Relaxed structures: Fm-3m Li2S(111) on P-3m1 Li2CeP2(0001)

1 cell of Li2S(111) on 1 of Li2CeP2(0001), with [01-1] along [11-20]; the film is strained by +3.4% and +3.4% in the plane and −1.2% along its normal. The learned potential PET-MAD placed the film on the substrate, for up to three pairs of terminations. DFT then relaxed up to 6 Å on each side of the interface, with the rest of the substrate held and the rest of the film rigid, and the same atoms of each slab alone.

The interface (4 Ce, 20 Li, 8 P and 6 S atoms), relaxed in r2SCAN+rVV10:
38
Lattice="4.1392 0 0 -2.0696 3.5847 0 0 0 57.6" pbc="T T F"
Li 2.075 1.203 6.899
P 0.005 2.396 7.753
Ce 0.007 0.005 9.3
P 2.073 1.197 10.826
Li 0 2.39 11.78
Li 2.07 1.195 13.38
P 0 2.39 14.357
Ce 0 0 15.894
P 2.07 1.195 17.432
Li 0 2.39 18.409
Li 2.07 1.195 20.009
P 0 2.39 20.986
Ce 0 0 22.524
P 2.07 1.195 24.061
Li 0 2.39 25.038
Li 2.07 1.195 26.638
P -0.001 2.388 27.599
Ce 2.069 3.581 29.125
P 2.067 1.191 30.648
Li -0.003 2.385 31.618
Li 2.064 1.188 33.245
S -0.008 2.383 34.026
Li 2.06 3.578 34.807
Li -0.011 2.383 36.458
S 2.058 3.578 37.24
Li 2.057 1.188 38.033
Li 2.057 3.578 39.676
S 2.057 1.188 40.469
Li -0.013 2.383 41.26
Li 2.057 1.188 42.904
S -0.013 2.383 43.696
Li 2.057 3.578 44.488
Li -0.013 2.383 46.131
S 2.057 3.579 46.908
Li 2.058 1.188 47.713
Li 2.056 3.582 49.333
S 2.057 1.191 50.152
Li -0.013 2.387 50.752

The slab of P-3m1 Li2CeP2(0001) alone (4 Ce, 8 Li and 8 P atoms), relaxed in r2SCAN+rVV10:
20
Lattice="4.1392 0 0 -2.0696 3.5847 0 0 0 38.4" pbc="T T F"
Li 2.075 1.203 6.888
P 0.005 2.396 7.741
Ce 0.007 0.005 9.289
P 2.073 1.197 10.815
Li 0 2.39 11.768
Li 2.07 1.195 13.368
P 0 2.39 14.346
Ce 0 0 15.883
P 2.07 1.195 17.421
Li 0 2.39 18.398
Li 2.07 1.195 19.998
P 0 2.39 20.975
Ce 0 0 22.512
P 2.07 1.195 24.05
Li 0 2.39 25.027
Li 2.07 1.195 26.627
P -0.002 2.388 27.58
Ce 2.069 3.581 29.106
P 2.068 1.19 30.654
Li -0.004 2.382 31.512

The strained slab of Fm-3m Li2S(111) alone (12 Li and 6 S atoms), relaxed in r2SCAN+rVV10:
18
Lattice="4.1392 0 0 -2.0696 3.5847 0 0 0 30.72" pbc="T T F"
Li 2.058 1.192 6.69
S -0.012 2.386 7.29
Li 2.056 3.581 8.11
Li -0.014 2.384 9.729
S 2.054 3.579 10.535
Li 2.053 1.189 11.311
Li 2.053 3.578 12.954
S 2.053 1.189 13.747
Li -0.017 2.384 14.538
Li 2.053 1.189 16.182
S -0.017 2.384 16.974
Li 2.053 3.578 17.766
Li -0.017 2.384 19.409
S 2.053 3.579 20.186
Li 2.054 1.189 20.991
Li 2.051 3.583 22.61
S 2.053 1.192 23.43
Li -0.018 2.387 24.03
